Relaxed point defects in SrNi2As2O8 (I41cd)

Each is one defect in a periodic cell, named by the atoms that it adds and removes. Nearby atoms may have rearranged, and its site needn't be the most stable one. Unless it was free, the lattice is the bulk crystal's, which may come from another functional.

One O vacancy (As16Ni16O63Sr8), relaxed in r2SCAN+U:
103
Lattice="-6.089 -6.089 -4.1016 6.089 -6.089 4.1016 -24.3562 0 0" pbc="T T T"
As -21.354 -7.04 -3.37
As -9.172 -7.029 -3.362
As -27.293 -5.202 -3.376
As -15.143 -5.179 -3.362
O -20.241 -6.083 -2.55
O -4.02 -6.16 -2.517
O -16.249 -6.143 -2.532
O -8.072 -6.08 -2.516
O -14.048 -8.255 -2.352
O -10.26 -3.962 -2.352
O -22.456 -3.929 -2.357
O -26.219 -8.274 -2.341
Ni -16.162 -8.161 -2.336
Ni -3.979 -8.207 -2.338
O -22.269 -8.038 -2.323
O -10.084 -8.033 -2.327
O -26.379 -4.202 -2.325
O -14.231 -4.186 -2.312
Ni -20.333 -4.07 -2.302
Ni -8.144 -4.062 -2.33
Sr -12.16 -6.097 -2.17
O -6.011 -7.955 -2.094
O -18.197 -7.948 -2.104
Sr -24.301 -6.123 -2.109
O -6.101 -4.261 -2.105
O -18.282 -4.248 -2.126
As -25.273 -9.263 -1.327
As -13.083 -9.213 -1.316
As -19.175 -9.067 -1.301
As -6.995 -9.085 -1.312
As -17.315 -3.117 -1.325
As -5.126 -3.124 -1.321
As -23.418 -2.977 -1.321
As -11.223 -3 -1.321
O -18.215 -10.172 -0.478
O -6.042 -10.189 -0.478
O -24.297 -8.178 -0.494
O -12.117 -8.106 -0.496
O -24.384 -4.075 -0.491
O -12.192 -4.094 -0.487
O -18.276 -2.027 -0.485
O -6.088 -2.011 -0.51
O -22.17 -10.31 -0.288
O -10.009 -10.298 -0.292
O -1.906 -10.183 -0.277
Ni -16.193 -10.112 -0.274
O -14.075 -10.126 -0.268
Ni -4.019 -10.127 -0.305
Ni -10.105 -8.177 -0.279
O -7.991 -8.17 -0.268
Ni -22.285 -8.149 -0.28
O -16.087 -7.998 -0.305
O -3.904 -8.006 -0.297
O -20.409 -4.217 -0.302
O -8.21 -4.206 -0.295
O -16.331 -4.043 -0.272
Ni -14.208 -4.027 -0.267
O -4.132 -4.035 -0.269
Ni -2.025 -4.037 -0.275
O -22.433 -2.05 -0.283
Ni -20.295 -2.138 -0.27
O -10.229 -2.083 -0.275
Ni -8.106 -2.087 -0.286
O -14.311 -1.922 -0.301
O -2.116 -1.875 -0.322
O -20.148 -8.123 -0.235
Sr -18.178 -6.074 -0.219
O -22.489 -6.146 -0.06
O -10.302 -6.15 -0.057
Sr -6.053 -6.113 -0.095
O -13.996 -6.051 -0.043
O -1.805 -6.062 -0.048
Sr -24.278 -0.028 -0.013
As -15.125 -7.039 0.736
As -2.943 -7.043 0.731
As -9.17 -5.176 0.733
As -21.23 -5.31 0.832
O -16.24 -6.078 1.549
O -8.069 -6.139 1.566
O -4.044 -6.073 1.56
O -1.877 -3.941 1.749
O 1.961 -8.269 1.755
Ni -20.312 -8.242 1.777
O -10.254 -8.245 1.754
Ni -8.141 -8.157 1.773
O -14.214 -8.031 1.78
O -2.036 -8.044 1.775
O -10.087 -4.184 1.782
O 2.095 -4.199 1.77
Ni -16.187 -4.072 1.78
Ni -3.986 -4.058 1.777
O -14.067 -3.928 1.776
Sr 0.081 -6.062 1.894
O -6.11 -7.954 1.993
O -18.329 -7.925 1.995
Sr -12.157 -6.101 1.959
O -18.241 -4.35 1.994
O -6.016 -4.255 1.995
O -13.986 -6.176 4.041
Sr -6.073 -6.102 3.963
O 1.879 -6.062 4.043
O -1.834 -6.153 4.053
O -10.308 -6.055 4.056
